Relaxed surfaces of La8Ni4Br7 (C2/m)

Miller indices refer to the conventional cell with roughly a = 29.7 Å, b = 4.0 Å, c = 8.8 Å, beta = 94.2°. A slab's termination, or an adsorbate's site, needn't be the most stable one. Unless it was free, the lattice is the bulk crystal's, which may come from another functional.

A (001) slab with N added as an adsorbate (28 Br, 32 La, 1 N and 16 Ni atoms, net moment 0.9 μB), relaxed in RPBE with the first 60 atoms held:
77
Lattice="8.2366 0 0 -2.0591 15.306 0 0 0 33.388" pbc="T T F"
Br 0 0.271 6.831
Br 4.118 0.271 6.831
Br 0 5.917 7.13
Br 4.118 5.917 7.13
La 0 2.952 8.13
La 4.118 2.952 8.13
Br 0 12.16 8.137
Br 4.118 12.16 8.137
La 0 15.013 9.34
La 4.118 15.013 9.34
La 2.059 6.227 9.46
La 6.177 6.227 9.46
Br 0 8.754 9.817
Br 4.118 8.754 9.817
Ni 2.059 3.031 9.986
Ni 6.177 3.031 9.986
La 2.059 11.71 10.523
La 6.177 11.71 10.523
Ni 0 1.249 10.663
Ni 4.118 1.249 10.663
Ni 2.059 14.196 11.671
Ni 6.177 14.196 11.671
La 0 3.735 11.811
La 4.118 3.735 11.811
Ni 0 12.414 12.347
Ni 4.118 12.414 12.347
Br 2.059 6.691 12.517
Br 6.177 6.691 12.517
La 0 9.252 12.849
La 4.118 9.252 12.849
La 2.059 0.43 12.892
La 6.177 0.43 12.892
La 2.059 12.529 14.262
La 6.177 12.529 14.262
Br 2.059 3.256 14.427
Br 6.177 3.256 14.427
Br 2.059 9.512 15.124
Br 6.177 9.512 15.124
Br 0 0.139 15.764
Br 4.118 0.139 15.764
Br 0 6.072 16.404
Br 4.118 6.072 16.404
Br 0 12.329 17.1
Br 4.118 12.329 17.1
La 0 3.055 17.266
La 4.118 3.055 17.266
La 0 15.154 18.636
La 4.118 15.154 18.636
La 2.059 6.332 18.678
La 6.177 6.332 18.678
Br 0 8.893 19.011
Br 4.118 8.893 19.011
Ni 2.059 3.17 19.18
Ni 6.177 3.17 19.18
La 2.059 11.85 19.717
La 6.177 11.85 19.717
Ni 0 1.388 19.857
Ni 4.118 1.388 19.857
Ni 2.059 14.336 20.865
Ni 6.177 14.336 20.865
La 0.003 3.885 21.025
La 4.116 3.924 21.031
Ni -0.006 12.487 21.466
Ni 4.124 12.487 21.466
Br 2.054 6.847 21.725
Br 6.169 6.888 21.741
La 0.009 9.409 22.113
La 4.104 9.409 22.113
La 2.196 0.638 22.263
La 6.036 0.642 22.267
N 2.058 14.939 22.975
La 6.177 12.68 23.219
Br 2.035 3.448 23.509
Br 6.201 3.459 23.5
La 2.059 12.769 23.455
Br 6.175 9.765 24.445
Br 2.057 9.631 24.453

A (001) slab with N added as an adsorbate (28 Br, 32 La, 1 N and 16 Ni atoms, net moment 2 μB), relaxed in RPBE with the first 60 atoms held:
77
Lattice="8.2366 0 0 -2.0591 15.306 0 0 0 33.388" pbc="T T F"
Br 0 0.271 6.831
Br 4.118 0.271 6.831
Br 0 5.917 7.13
Br 4.118 5.917 7.13
La 0 2.952 8.13
La 4.118 2.952 8.13
Br 0 12.16 8.137
Br 4.118 12.16 8.137
La 0 15.013 9.34
La 4.118 15.013 9.34
La 2.059 6.227 9.46
La 6.177 6.227 9.46
Br 0 8.754 9.817
Br 4.118 8.754 9.817
Ni 2.059 3.031 9.986
Ni 6.177 3.031 9.986
La 2.059 11.71 10.523
La 6.177 11.71 10.523
Ni 0 1.249 10.663
Ni 4.118 1.249 10.663
Ni 2.059 14.196 11.671
Ni 6.177 14.196 11.671
La 0 3.735 11.811
La 4.118 3.735 11.811
Ni 0 12.414 12.347
Ni 4.118 12.414 12.347
Br 2.059 6.691 12.517
Br 6.177 6.691 12.517
La 0 9.252 12.849
La 4.118 9.252 12.849
La 2.059 0.43 12.892
La 6.177 0.43 12.892
La 2.059 12.529 14.262
La 6.177 12.529 14.262
Br 2.059 3.256 14.427
Br 6.177 3.256 14.427
Br 2.059 9.512 15.124
Br 6.177 9.512 15.124
Br 0 0.139 15.764
Br 4.118 0.139 15.764
Br 0 6.072 16.404
Br 4.118 6.072 16.404
Br 0 12.329 17.1
Br 4.118 12.329 17.1
La 0 3.055 17.266
La 4.118 3.055 17.266
La 0 15.154 18.636
La 4.118 15.154 18.636
La 2.059 6.332 18.678
La 6.177 6.332 18.678
Br 0 8.893 19.011
Br 4.118 8.893 19.011
Ni 2.059 3.17 19.18
Ni 6.177 3.17 19.18
La 2.059 11.85 19.717
La 6.177 11.85 19.717
Ni 0 1.388 19.857
Ni 4.118 1.388 19.857
Ni 2.059 14.336 20.865
Ni 6.177 14.336 20.865
La 0.003 3.884 21.045
La 4.116 3.89 21.048
Ni -0.024 12.869 21.391
Ni 4.143 12.875 21.389
Br 2.056 6.685 21.768
Br 6.175 6.768 21.785
N 2.066 10.302 21.923
La 2.056 0.58 22.093
La 6.18 0.581 22.095
La 0.082 9.39 22.096
La 4.049 9.388 22.095
La 2.065 12.326 23.277
La 6.18 12.489 23.328
Br 2.067 3.276 23.533
Br 6.176 3.288 23.519
Br -0.062 10.52 24.937
Br 4.192 10.515 24.933

A (001) slab with N added as an adsorbate (28 Br, 32 La, 1 N and 16 Ni atoms, net moment 1.8 μB), relaxed in RPBE with the first 60 atoms held:
77
Lattice="8.2366 0 0 -2.0591 15.306 0 0 0 33.388" pbc="T T F"
Br 0 0.271 6.831
Br 4.118 0.271 6.831
Br 0 5.917 7.13
Br 4.118 5.917 7.13
La 0 2.952 8.13
La 4.118 2.952 8.13
Br 0 12.16 8.137
Br 4.118 12.16 8.137
La 0 15.013 9.34
La 4.118 15.013 9.34
La 2.059 6.227 9.46
La 6.177 6.227 9.46
Br 0 8.754 9.817
Br 4.118 8.754 9.817
Ni 2.059 3.031 9.986
Ni 6.177 3.031 9.986
La 2.059 11.71 10.523
La 6.177 11.71 10.523
Ni 0 1.249 10.663
Ni 4.118 1.249 10.663
Ni 2.059 14.196 11.671
Ni 6.177 14.196 11.671
La 0 3.735 11.811
La 4.118 3.735 11.811
Ni 0 12.414 12.347
Ni 4.118 12.414 12.347
Br 2.059 6.691 12.517
Br 6.177 6.691 12.517
La 0 9.252 12.849
La 4.118 9.252 12.849
La 2.059 0.43 12.892
La 6.177 0.43 12.892
La 2.059 12.529 14.262
La 6.177 12.529 14.262
Br 2.059 3.256 14.427
Br 6.177 3.256 14.427
Br 2.059 9.512 15.124
Br 6.177 9.512 15.124
Br 0 0.139 15.764
Br 4.118 0.139 15.764
Br 0 6.072 16.404
Br 4.118 6.072 16.404
Br 0 12.329 17.1
Br 4.118 12.329 17.1
La 0 3.055 17.266
La 4.118 3.055 17.266
La 0 15.154 18.636
La 4.118 15.154 18.636
La 2.059 6.332 18.678
La 6.177 6.332 18.678
Br 0 8.893 19.011
Br 4.118 8.893 19.011
Ni 2.059 3.17 19.18
Ni 6.177 3.17 19.18
La 2.059 11.85 19.717
La 6.177 11.85 19.717
Ni 0 1.388 19.857
Ni 4.118 1.388 19.857
Ni 2.059 14.336 20.865
Ni 6.177 14.336 20.865
La 0.003 3.891 21.052
La 4.116 3.91 21.05
Ni -0.06 12.801 21.483
Ni 4.177 12.803 21.482
N 2.059 10.329 21.627
Br 2.052 6.633 21.75
Br 6.168 6.765 21.73
La 2.075 0.605 22.056
La 6.161 0.61 22.056
La 0.161 9.386 22.176
La 3.955 9.384 22.176
La 2.058 12.39 23.207
La 6.174 12.661 23.338
Br 2.066 3.256 23.541
Br 6.172 3.291 23.518
Br 6.176 9.797 24.465
Br 2.058 9.602 24.794

A (001) slab (14 Br, 16 La and 8 Ni atoms, net moment 0.1 μB), relaxed in RPBE with the first 19 atoms held:
38
Lattice="4.1183 0 0 -2.0591 15.306 0 0 0 33.388" pbc="T T F"
Br 0 0.257 6.835
Br 0 5.887 7.123
La 0 2.934 8.141
Br 0 12.145 8.139
La 0 15.003 9.345
La 2.059 6.212 9.454
Br 0 8.703 9.797
Ni 2.059 3.026 10.012
La 2.059 11.71 10.523
Ni 0 1.249 10.663
Ni 2.059 14.196 11.671
La 0 3.735 11.811
Ni 0 12.414 12.347
Br 2.059 6.691 12.517
La 0 9.252 12.849
La 2.059 0.43 12.892
La 2.059 12.529 14.262
Br 2.059 3.256 14.427
Br 2.059 9.512 15.124
Br 0 0.148 15.797
Br 0 6.096 16.52
Br 0 12.282 17.03
La 0 3.074 17.353
La 0 15.091 18.574
La 2.059 6.355 18.8
Br 0 8.929 19.121
Ni 2.059 3.234 19.267
La 2.059 11.726 19.597
Ni 0 1.434 19.87
Ni 2.059 14.305 20.703
La 0 3.951 21.133
Ni 0 12.553 21.368
La 2.059 0.691 21.936
Br 2.059 6.92 21.882
La 0 9.469 22.178
La 2.059 12.795 23.144
Br 2.059 3.283 23.579
Br 2.059 9.929 24.491

A (001) slab (14 Br, 16 La and 8 Ni atoms, net moment 0.2 μB), relaxed in RPBE with the first 19 atoms held:
38
Lattice="4.1183 0 0 -2.0591 15.306 0 0 0 33.388" pbc="T T F"
Br 2.059 9.781 6.458
Br 2.059 3.336 7.373
La 2.059 12.717 7.598
La 0 9.416 8.796
La 2.059 0.657 8.852
Br 2.059 6.869 9.13
Ni 0 12.574 9.385
La 0 3.914 9.848
Ni 2.059 14.336 10.023
Ni 0 1.388 11.031
La 2.059 11.85 11.171
Ni 2.059 3.17 11.708
Br 0 8.893 11.877
La 2.059 6.332 12.21
La 0 15.154 12.252
La 0 3.055 13.622
Br 0 12.329 13.788
Br 0 6.072 14.484
Br 0 0.139 15.124
Br 2.059 9.514 15.811
Br 2.059 3.266 16.43
La 2.059 12.539 16.653
La 2.059 0.464 18.04
La 0 9.272 18.091
Br 2.059 6.697 18.414
Ni 0 12.437 18.534
La 0 3.832 19.022
Ni 2.059 14.219 19.229
Ni 0 1.313 20.15
La 2.059 11.754 20.429
Ni 2.059 3.089 20.824
Br 0 8.74 21.144
La 2.059 6.248 21.469
La 0 15.054 21.538
La 0 2.977 22.69
Br 0 12.206 22.793
Br 0 5.898 23.795
Br 0 0.313 24.03

A (001) slab with O added as an adsorbate (28 Br, 32 La, 16 Ni and 1 O atoms, net moment 0.6 μB), relaxed in RPBE with the first 38 atoms held:
77
Lattice="8.2366 0 0 -2.0591 15.306 0 0 0 33.388" pbc="T T F"
Br 0 0.257 6.835
Br 4.118 0.257 6.835
Br 0 5.887 7.123
Br 4.118 5.887 7.123
La 0 2.934 8.141
La 4.118 2.934 8.141
Br 0 12.145 8.139
Br 4.118 12.145 8.139
La 0 15.003 9.345
La 4.118 15.003 9.345
La 2.059 6.212 9.454
La 6.177 6.212 9.454
Br 0 8.703 9.797
Br 4.118 8.703 9.797
Ni 2.059 3.026 10.012
Ni 6.177 3.026 10.012
La 2.059 11.71 10.523
La 6.177 11.71 10.523
Ni 0 1.249 10.663
Ni 4.118 1.249 10.663
Ni 2.059 14.196 11.671
Ni 6.177 14.196 11.671
La 0 3.735 11.811
La 4.118 3.735 11.811
Ni 0 12.414 12.347
Ni 4.118 12.414 12.347
Br 2.059 6.691 12.517
Br 6.177 6.691 12.517
La 0 9.252 12.849
La 4.118 9.252 12.849
La 2.059 0.43 12.892
La 6.177 0.43 12.892
La 2.059 12.529 14.262
La 6.177 12.529 14.262
Br 2.059 3.256 14.427
Br 6.177 3.256 14.427
Br 2.059 9.512 15.124
Br 6.177 9.512 15.124
Br -0.002 0.137 15.778
Br 4.117 0.142 15.8
Br 0.005 6.043 16.501
Br 4.12 6.082 16.48
Br -0.006 12.303 17.025
Br 4.126 12.3 17.026
La 4.112 3.064 17.261
La -0.005 3.016 17.37
La 0.019 15.09 18.679
La 4.103 15.088 18.68
La 2.067 6.312 18.774
La 6.18 6.312 18.769
Br 0.009 8.875 19.084
Br 4.12 8.868 19.09
Ni 2.058 3.162 19.215
Ni 6.188 3.159 19.214
La 6.18 11.623 19.561
La 2.06 11.706 19.589
Ni 4.116 1.424 19.823
Ni -0.001 1.361 19.92
Ni 6.184 14.097 20.564
Ni 2.065 14.363 20.753
La 4.135 3.805 21.057
La 0.016 3.931 21.106
Ni -0.007 12.458 21.346
Ni 4.137 12.455 21.347
Br 2.055 6.865 21.844
Br 6.186 6.856 21.831
La 1.878 0.581 22.183
La 6.378 0.58 22.182
La 0.006 9.394 22.154
La 4.12 9.395 22.156
La 2.069 12.722 23.07
La 6.188 12.752 23.292
O 6.187 15.002 23.27
Br 2.103 3.33 23.532
Br 6.167 3.329 23.532
Br 6.182 9.779 24.478
Br 2.063 9.859 24.464

A (001) slab with O added as an adsorbate (28 Br, 32 La, 16 Ni and 1 O atoms, net moment 3 μB), relaxed in RPBE with the first 38 atoms held:
77
Lattice="8.2366 0 0 -2.0591 15.306 0 0 0 33.388" pbc="T T F"
Br 2.059 9.781 6.458
Br 6.177 9.781 6.458
Br 2.059 3.336 7.373
Br 6.177 3.336 7.373
La 2.059 12.717 7.598
La 6.177 12.717 7.598
La 0 9.416 8.796
La 4.118 9.416 8.796
La 2.059 0.657 8.852
La 6.177 0.657 8.852
Br 2.059 6.869 9.13
Br 6.177 6.869 9.13
Ni 0 12.574 9.385
Ni 4.118 12.574 9.385
La 0 3.914 9.848
La 4.118 3.914 9.848
Ni 2.059 14.336 10.023
Ni 6.177 14.336 10.023
Ni 0 1.388 11.031
Ni 4.118 1.388 11.031
La 2.059 11.85 11.171
La 6.177 11.85 11.171
Ni 2.059 3.17 11.708
Ni 6.177 3.17 11.708
Br 0 8.893 11.877
Br 4.118 8.893 11.877
La 2.059 6.332 12.21
La 6.177 6.332 12.21
La 0 15.154 12.252
La 4.118 15.154 12.252
La 0 3.055 13.622
La 4.118 3.055 13.622
Br 0 12.329 13.788
Br 4.118 12.329 13.788
Br 0 6.072 14.484
Br 4.118 6.072 14.484
Br 0 0.139 15.124
Br 4.118 0.139 15.124
Br 2.068 9.507 15.83
Br 6.173 9.507 15.832
Br 2.026 3.259 16.436
Br 6.213 3.258 16.437
La 2.058 12.526 16.641
La 6.174 12.524 16.645
La 2.053 0.417 18.016
La 6.188 0.415 18.017
La 0.005 9.298 18.118
La 4.12 9.305 18.131
Br 2.073 6.719 18.405
Br 6.172 6.72 18.405
Ni 0.002 12.433 18.526
Ni 4.124 12.419 18.536
La 4.12 3.772 19.002
La 0.001 3.888 19.094
Ni 2.059 14.172 19.203
Ni 6.178 14.181 19.208
Ni 4.126 1.223 20.104
Ni 0.002 1.273 20.099
La 2.059 11.786 20.452
La 6.198 11.774 20.452
Ni 2.096 2.796 20.695
Ni 6.149 2.793 20.696
O 0.004 5.408 21.202
Br 0.002 8.87 21.197
Br 4.121 8.698 21.258
La 2.034 6.256 21.461
La 6.21 6.256 21.46
La -0.002 15.112 21.586
La 4.129 15.105 21.589
La 0.006 3.18 22.633
La 4.126 3.114 22.712
Br 4.134 12.241 22.813
Br 0.004 12.277 22.834
Br 4.124 0.429 24.034
Br 0.001 0.523 24.028
Br 2.096 5.149 24.246
Br 6.152 5.149 24.246

A (001) slab with O added as an adsorbate (28 Br, 32 La, 16 Ni and 1 O atoms, net moment 1 μB), relaxed in RPBE with the first 38 atoms held:
77
Lattice="8.2366 0 0 -2.0591 15.306 0 0 0 33.388" pbc="T T F"
Br 0 0.257 6.835
Br 4.118 0.257 6.835
Br 0 5.887 7.123
Br 4.118 5.887 7.123
La 0 2.934 8.141
La 4.118 2.934 8.141
Br 0 12.145 8.139
Br 4.118 12.145 8.139
La 0 15.003 9.345
La 4.118 15.003 9.345
La 2.059 6.212 9.454
La 6.177 6.212 9.454
Br 0 8.703 9.797
Br 4.118 8.703 9.797
Ni 2.059 3.026 10.012
Ni 6.177 3.026 10.012
La 2.059 11.71 10.523
La 6.177 11.71 10.523
Ni 0 1.249 10.663
Ni 4.118 1.249 10.663
Ni 2.059 14.196 11.671
Ni 6.177 14.196 11.671
La 0 3.735 11.811
La 4.118 3.735 11.811
Ni 0 12.414 12.347
Ni 4.118 12.414 12.347
Br 2.059 6.691 12.517
Br 6.177 6.691 12.517
La 0 9.252 12.849
La 4.118 9.252 12.849
La 2.059 0.43 12.892
La 6.177 0.43 12.892
La 2.059 12.529 14.262
La 6.177 12.529 14.262
Br 2.059 3.256 14.427
Br 6.177 3.256 14.427
Br 2.059 9.512 15.124
Br 6.177 9.512 15.124
Br -0.002 0.14 15.792
Br 4.115 0.15 15.797
Br 0.01 6.112 16.5
Br 4.127 6.107 16.505
Br 0.027 12.29 17.09
Br 4.1 12.288 17.091
La -0.023 3.093 17.303
La 4.097 3.091 17.326
La -0.001 15.132 18.57
La 4.12 15.13 18.569
La 2.071 6.349 18.789
La 6.192 6.339 18.79
Br -0.029 8.894 19.132
Br 4.174 8.894 19.131
Ni 2.074 3.209 19.221
Ni 6.19 3.224 19.23
La 6.185 11.747 19.643
La 2.067 11.625 19.65
Ni 0.001 1.441 19.825
Ni 4.129 1.429 19.845
Ni 2.091 14.322 20.731
Ni 6.196 14.378 20.742
La 0.058 3.898 21.102
La 4.157 3.922 21.113
Ni -0.023 12.743 21.354
Ni 4.175 12.739 21.358
O 2.072 10.15 21.544
Br 2.076 6.677 21.874
Br 6.19 6.908 21.885
La 2.109 0.642 21.952
La 6.191 0.653 21.96
La 0.087 9.418 22.25
La 4.059 9.421 22.247
La 2.083 12.567 23.084
La 6.201 12.74 23.19
Br 6.225 3.283 23.549
Br 2.109 3.216 23.585
Br 6.192 9.907 24.528
Br 2.074 9.791 24.741

A (001) slab (28 Br, 32 La and 16 Ni atoms, net moment 0.2 μB), relaxed in RPBE with the first 38 atoms held:
76
Lattice="8.2366 0 0 -2.0591 15.306 0 0 0 33.388" pbc="T T F"
Br 0 0.257 6.835
Br 4.118 0.257 6.835
Br 0 5.887 7.123
Br 4.118 5.887 7.123
La 0 2.934 8.141
La 4.118 2.934 8.141
Br 0 12.145 8.139
Br 4.118 12.145 8.139
La 0 15.003 9.345
La 4.118 15.003 9.345
La 2.059 6.212 9.454
La 6.177 6.212 9.454
Br 0 8.703 9.797
Br 4.118 8.703 9.797
Ni 2.059 3.026 10.012
Ni 6.177 3.026 10.012
La 2.059 11.71 10.523
La 6.177 11.71 10.523
Ni 0 1.249 10.663
Ni 4.118 1.249 10.663
Ni 2.059 14.196 11.671
Ni 6.177 14.196 11.671
La 0 3.735 11.811
La 4.118 3.735 11.811
Ni 0 12.414 12.347
Ni 4.118 12.414 12.347
Br 2.059 6.691 12.517
Br 6.177 6.691 12.517
La 0 9.252 12.849
La 4.118 9.252 12.849
La 2.059 0.43 12.892
La 6.177 0.43 12.892
La 2.059 12.529 14.262
La 6.177 12.529 14.262
Br 2.059 3.256 14.427
Br 6.177 3.256 14.427
Br 2.059 9.512 15.124
Br 6.177 9.512 15.124
Br 0.004 0.154 15.81
Br 4.116 0.154 15.812
Br -0.007 6.105 16.513
Br 4.118 6.104 16.514
Br 0.004 12.277 17.025
Br 4.121 12.283 17.032
La -0.01 3.083 17.359
La 4.106 3.084 17.353
La 0 15.086 18.575
La 4.122 15.093 18.574
La 2.056 6.368 18.789
La 6.176 6.367 18.798
Br -0.007 8.936 19.117
Br 4.114 8.93 19.124
Ni 2.064 3.251 19.267
Ni 6.184 3.254 19.269
La 2.065 11.728 19.598
La 6.183 11.725 19.6
Ni 0.009 1.455 19.871
Ni 4.117 1.455 19.869
Ni 2.083 14.317 20.694
Ni 6.182 14.314 20.693
La 0.022 3.984 21.13
La 4.141 3.976 21.125
Ni 0.017 12.567 21.36
Ni 4.13 12.563 21.364
La 2.071 0.716 21.92
La 6.201 0.722 21.926
Br 2.09 6.937 21.876
Br 6.213 6.935 21.882
La 0.023 9.484 22.176
La 4.144 9.485 22.183
La 2.081 12.817 23.136
La 6.2 12.808 23.135
Br 2.08 3.297 23.574
Br 6.201 3.308 23.578
Br 6.205 9.945 24.494
Br 2.08 9.954 24.488

A (001) slab with O2H added as an adsorbate (28 Br, 1 H, 32 La, 16 Ni and 2 O atoms, net moment 0.4 μB), relaxed in RPBE with the first 38 atoms held:
79
Lattice="8.2366 0 0 -2.0591 15.306 0 0 0 33.388" pbc="T T F"
Br 2.059 9.781 6.458
Br 6.177 9.781 6.458
Br 2.059 3.336 7.373
Br 6.177 3.336 7.373
La 2.059 12.717 7.598
La 6.177 12.717 7.598
La 0 9.416 8.796
La 4.118 9.416 8.796
La 2.059 0.657 8.852
La 6.177 0.657 8.852
Br 2.059 6.869 9.13
Br 6.177 6.869 9.13
Ni 0 12.574 9.385
Ni 4.118 12.574 9.385
La 0 3.914 9.848
La 4.118 3.914 9.848
Ni 2.059 14.336 10.023
Ni 6.177 14.336 10.023
Ni 0 1.388 11.031
Ni 4.118 1.388 11.031
La 2.059 11.85 11.171
La 6.177 11.85 11.171
Ni 2.059 3.17 11.708
Ni 6.177 3.17 11.708
Br 0 8.893 11.877
Br 4.118 8.893 11.877
La 2.059 6.332 12.21
La 6.177 6.332 12.21
La 0 15.154 12.252
La 4.118 15.154 12.252
La 0 3.055 13.622
La 4.118 3.055 13.622
Br 0 12.329 13.788
Br 4.118 12.329 13.788
Br 0 6.072 14.484
Br 4.118 6.072 14.484
Br 0 0.139 15.124
Br 4.118 0.139 15.124
Br 1.931 9.446 15.784
Br 6.065 9.496 15.77
Br 2.097 3.272 16.401
Br 6.309 3.292 16.548
La 2.054 12.482 16.607
La 6.188 12.501 16.659
La 2.037 0.428 18.005
La 6.145 0.359 17.962
La -0.163 9.224 18.054
La 3.967 9.236 18.051
Br 5.96 6.734 18.432
Ni -0.157 12.405 18.515
Ni 3.955 12.367 18.486
Br 1.872 6.655 18.574
La 4.26 3.78 18.905
Ni 2.038 14.122 19.177
La 0.109 3.894 19.269
Ni 6.122 14.187 19.271
Ni 4.174 1.282 19.985
Ni 7.75 1.326 20.133
Ni 1.849 2.012 20.39
La 1.746 11.707 20.386
La 5.849 11.703 20.408
Ni 5.996 3.151 20.792
Br 3.899 8.84 21.121
Br -0.365 8.886 21.109
La 5.852 6.29 21.518
La -0.26 14.884 21.538
O 1.423 4.42 21.578
La 3.856 15.024 21.577
La 1.669 6.56 21.74
La 3.418 3.132 22.543
La -0.237 3.078 22.828
Br -0.309 12.112 22.83
Br 3.787 12.176 22.776
Br 3.887 0.431 23.92
Br 3.841 6.047 23.857
Br -0.502 6.147 23.919
Br 7.906 0.244 23.978
O 1.68 3.08 24.218
H 1.745 2.449 24.953

A (001) slab with O2H added as an adsorbate (28 Br, 1 H, 32 La, 16 Ni and 2 O atoms, net moment 0.1 μB), relaxed in RPBE with the first 38 atoms held:
79
Lattice="8.2366 0 0 -2.0591 15.306 0 0 0 33.388" pbc="T T F"
Br 0 0.257 6.835
Br 4.118 0.257 6.835
Br 0 5.887 7.123
Br 4.118 5.887 7.123
La 0 2.934 8.141
La 4.118 2.934 8.141
Br 0 12.145 8.139
Br 4.118 12.145 8.139
La 0 15.003 9.345
La 4.118 15.003 9.345
La 2.059 6.212 9.454
La 6.177 6.212 9.454
Br 0 8.703 9.797
Br 4.118 8.703 9.797
Ni 2.059 3.026 10.012
Ni 6.177 3.026 10.012
La 2.059 11.71 10.523
La 6.177 11.71 10.523
Ni 0 1.249 10.663
Ni 4.118 1.249 10.663
Ni 2.059 14.196 11.671
Ni 6.177 14.196 11.671
La 0 3.735 11.811
La 4.118 3.735 11.811
Ni 0 12.414 12.347
Ni 4.118 12.414 12.347
Br 2.059 6.691 12.517
Br 6.177 6.691 12.517
La 0 9.252 12.849
La 4.118 9.252 12.849
La 2.059 0.43 12.892
La 6.177 0.43 12.892
La 2.059 12.529 14.262
La 6.177 12.529 14.262
Br 2.059 3.256 14.427
Br 6.177 3.256 14.427
Br 2.059 9.512 15.124
Br 6.177 9.512 15.124
Br 0.006 0.177 15.828
Br 4.115 0.161 15.801
Br 4.111 6.086 16.435
Br -0.007 6.085 16.457
Br 0.006 12.252 16.958
Br 4.121 12.262 16.974
La 4.12 3.095 17.438
La 0.007 3.109 17.559
La -0.001 15.027 18.539
La 4.117 15.025 18.523
La 2.056 6.452 18.687
La 6.165 6.451 18.69
Br 4.112 8.994 19.073
Br -0.004 8.954 19.266
Ni 2.029 3.385 19.389
Ni 6.196 3.393 19.384
La 2.043 11.639 19.54
La 6.209 11.652 19.538
Ni 4.105 1.558 19.858
Ni -0.025 1.635 19.972
Ni 2.105 14.389 20.49
Ni 6.139 14.41 20.486
La 4.106 4.154 21.121
Ni -0.009 12.828 21.135
Ni 4.115 12.628 21.194
La -0.024 4.389 21.426
Br 2.261 6.943 21.705
Br 5.979 6.969 21.72
La 2.017 0.925 21.785
La 6.192 0.909 21.793
La 4.122 9.636 22.21
La -0.001 9.19 22.555
La 2.014 13.011 22.935
La 6.187 13 22.941
Br 6.084 3.334 23.611
Br 2.052 3.352 23.657
O 0.051 7.498 23.919
O -0.116 6.051 23.962
Br 2.168 10.324 24.533
Br 6.07 10.311 24.535
H 0.541 5.802 24.642

A (001) slab with O2H added as an adsorbate (28 Br, 1 H, 32 La, 16 Ni and 2 O atoms), relaxed in RPBE with the first 38 atoms held:
79
Lattice="8.2366 0 0 -2.0591 15.306 0 0 0 33.388" pbc="T T F"
Br 0 0.257 6.835
Br 4.118 0.257 6.835
Br 0 5.887 7.123
Br 4.118 5.887 7.123
La 0 2.934 8.141
La 4.118 2.934 8.141
Br 0 12.145 8.139
Br 4.118 12.145 8.139
La 0 15.003 9.345
La 4.118 15.003 9.345
La 2.059 6.212 9.454
La 6.177 6.212 9.454
Br 0 8.703 9.797
Br 4.118 8.703 9.797
Ni 2.059 3.026 10.012
Ni 6.177 3.026 10.012
La 2.059 11.71 10.523
La 6.177 11.71 10.523
Ni 0 1.249 10.663
Ni 4.118 1.249 10.663
Ni 2.059 14.196 11.671
Ni 6.177 14.196 11.671
La 0 3.735 11.811
La 4.118 3.735 11.811
Ni 0 12.414 12.347
Ni 4.118 12.414 12.347
Br 2.059 6.691 12.517
Br 6.177 6.691 12.517
La 0 9.252 12.849
La 4.118 9.252 12.849
La 2.059 0.43 12.892
La 6.177 0.43 12.892
La 2.059 12.529 14.262
La 6.177 12.529 14.262
Br 2.059 3.256 14.427
Br 6.177 3.256 14.427
Br 2.059 9.512 15.124
Br 6.177 9.512 15.124
Br 0 0.152 15.791
Br 4.099 0.151 15.79
Br 0.015 6.147 16.456
Br 4.179 6.122 16.453
Br 0.003 12.257 17.035
Br 4.116 12.278 17.055
La -0.063 3.113 17.338
La 4.057 3.103 17.339
La 4.126 15.092 18.536
La 0.006 15.084 18.561
La 2.116 6.422 18.69
La 6.233 6.418 18.748
Br 4.18 8.988 19.136
Ni 2.111 3.288 19.23
Ni 6.247 3.309 19.243
Br 0.046 8.898 19.416
La 2.03 11.672 19.639
La 6.206 11.686 19.626
Ni 0.017 1.511 19.842
Ni 4.163 1.485 19.828
Ni 2.197 14.353 20.64
Ni 6.158 14.363 20.63
La 0.199 4.043 21.12
La 4.291 4.022 21.092
Ni 4.168 12.56 21.336
Ni 0.055 12.847 21.258
Br 2.387 6.841 21.688
Br 6.046 6.889 21.847
La 2.155 0.763 21.852
La 6.281 0.774 21.887
La 4.151 9.563 22.261
La 0.075 8.89 22.827
La 2.122 12.864 23.095
La 6.298 12.88 23.086
Br 2.26 3.286 23.545
Br 6.363 3.357 23.548
O 0.603 7.003 23.912
Br 6.059 10.221 24.632
Br 2.229 10.165 24.676
H 7.146 6.822 24.834
O -0.391 7.502 24.9

A (001) slab (28 Br, 32 La and 16 Ni atoms, net moment 2.6 μB), relaxed in RPBE with the first 38 atoms held:
76
Lattice="8.2366 0 0 -2.0591 15.306 0 0 0 33.388" pbc="T T F"
Br 0 0.257 6.835
Br 4.118 0.257 6.835
Br 0 5.887 7.123
Br 4.118 5.887 7.123
La 0 2.934 8.141
La 4.118 2.934 8.141
Br 0 12.145 8.139
Br 4.118 12.145 8.139
La 0 15.003 9.345
La 4.118 15.003 9.345
La 2.059 6.212 9.454
La 6.177 6.212 9.454
Br 0 8.703 9.797
Br 4.118 8.703 9.797
Ni 2.059 3.026 10.012
Ni 6.177 3.026 10.012
La 2.059 11.71 10.523
La 6.177 11.71 10.523
Ni 0 1.249 10.663
Ni 4.118 1.249 10.663
Ni 2.059 14.196 11.671
Ni 6.177 14.196 11.671
La 0 3.735 11.811
La 4.118 3.735 11.811
Ni 0 12.414 12.347
Ni 4.118 12.414 12.347
Br 2.059 6.691 12.517
Br 6.177 6.691 12.517
La 0 9.252 12.849
La 4.118 9.252 12.849
La 2.059 0.43 12.892
La 6.177 0.43 12.892
La 2.059 12.529 14.262
La 6.177 12.529 14.262
Br 2.059 3.256 14.427
Br 6.177 3.256 14.427
Br 2.059 9.512 15.124
Br 6.177 9.512 15.124
Br -0.011 0.155 15.809
Br 4.108 0.155 15.809
Br 0.025 6.101 16.513
Br 4.143 6.101 16.512
Br 0.011 12.283 17.028
Br 4.129 12.284 17.028
La -0.083 3.083 17.35
La 4.036 3.083 17.349
La 0.011 15.091 18.577
La 4.129 15.091 18.577
La 2.105 6.373 18.79
La 6.222 6.372 18.789
Br 0.044 8.942 19.123
Br 4.162 8.942 19.119
Ni 2.114 3.246 19.256
Ni 6.231 3.247 19.256
La 2.078 11.734 19.605
La 6.197 11.734 19.605
Ni 0.026 1.446 19.868
Ni 4.144 1.446 19.868
Ni 2.147 14.317 20.701
Ni 6.26 14.317 20.701
La 0.187 3.966 21.112
La 4.305 3.967 21.112
Ni 0.067 12.574 21.366
Ni 4.185 12.57 21.367
La 2.171 0.718 21.923
La 6.288 0.718 21.924
Br 2.114 6.94 21.873
Br 6.23 6.94 21.872
La 0.062 9.489 22.183
La 4.179 9.487 22.18
La 2.17 12.814 23.142
La 6.288 12.815 23.141
Br 2.246 3.309 23.564
Br 6.364 3.31 23.564
Br 2.127 9.953 24.495
Br 6.242 9.953 24.494
